Relaxed point defects in Y3Co8Ge (P63/mmc)

Each is one defect in a periodic cell, named by the atoms that it adds and removes. Nearby atoms may have rearranged, and its site needn't be the most stable one. Unless it was free, the lattice is the bulk crystal's, which may come from another functional.

One interstitial H atom (Co48Ge6HY18, net moment 60.7 μB), relaxed in r2SCAN with the lattice free:
73
Lattice="7.6702 4.4156 -0.0027 0 8.8312 -0.0053 0 -0.0097 15.8165" pbc="T T T"
Co 2.558 4.488 0.001
Y 0.001 3.013 0.586
Y 5.115 3.013 0.586
Y 2.558 7.419 0.596
Co 2.558 2.918 2.03
Co 1.309 5.121 1.989
Co 3.808 5.121 1.989
Co 6.411 5.137 1.985
Co 0.001 7.349 2.025
Co 5.115 7.349 2.025
Co 1.25 9.536 1.994
Co 3.867 9.536 1.994
Co 6.376 9.552 1.982
Y 0.003 2.876 3.942
Co 2.558 4.433 3.942
Co 7.659 4.435 3.94
Ge 0.001 5.83 3.942
Ge 5.116 5.83 3.942
Y 2.558 7.288 3.949
Co 5.127 8.851 3.937
Ge 2.558 10.243 3.946
Y 5.114 11.707 3.936
Co 2.558 2.929 5.854
Co 1.306 5.128 5.894
Co 3.811 5.128 5.894
Co 6.416 5.137 5.898
Co 0.003 7.35 5.855
Co 5.114 7.35 5.855
Co 1.247 9.532 5.89
Co 3.87 9.532 5.89
Co 6.37 9.553 5.896
Y 0.007 3.023 7.296
Y 5.11 3.023 7.296
Y 2.558 7.419 7.304
Co 0.016 0.077 7.895
Co 2.558 4.53 7.87
Co 5.101 8.908 7.89
Y 2.558 1.551 8.479
Y 5.138 5.965 8.495
Y 7.648 10.38 8.493
Co 2.558 5.829 9.85
Co 1.204 3.694 9.921
Co 3.913 3.694 9.921
Co 6.371 3.668 9.945
Co 7.658 5.796 9.866
Co 1.264 8.087 9.91
Co 3.853 8.087 9.91
Co 6.416 8.083 9.942
Co 5.128 10.212 9.863
H 2.558 2.818 10.264
Y 0.012 5.775 11.845
Y 5.105 5.775 11.845
Co 2.558 4.559 11.873
Ge 7.658 7.249 11.879
Ge 2.558 7.297 11.853
Co 0.045 8.821 11.855
Co 5.072 8.821 11.855
Y 2.558 10.231 11.896
Ge 5.129 11.664 11.876
Co 1.296 3.671 13.793
Co 3.821 3.671 13.793
Co 2.558 5.834 13.849
Co 1.271 8.081 13.803
Co 3.845 8.081 13.803
Co 6.391 8.086 13.777
Co 5.112 10.226 13.849
Co 6.396 12.501 13.775
Co 0.005 1.395 13.854
Y 2.558 1.533 15.233
Y 5.12 5.948 15.207
Y 7.666 10.364 15.204
Co 0.005 0.058 15.813
Co 5.111 8.889 15.808
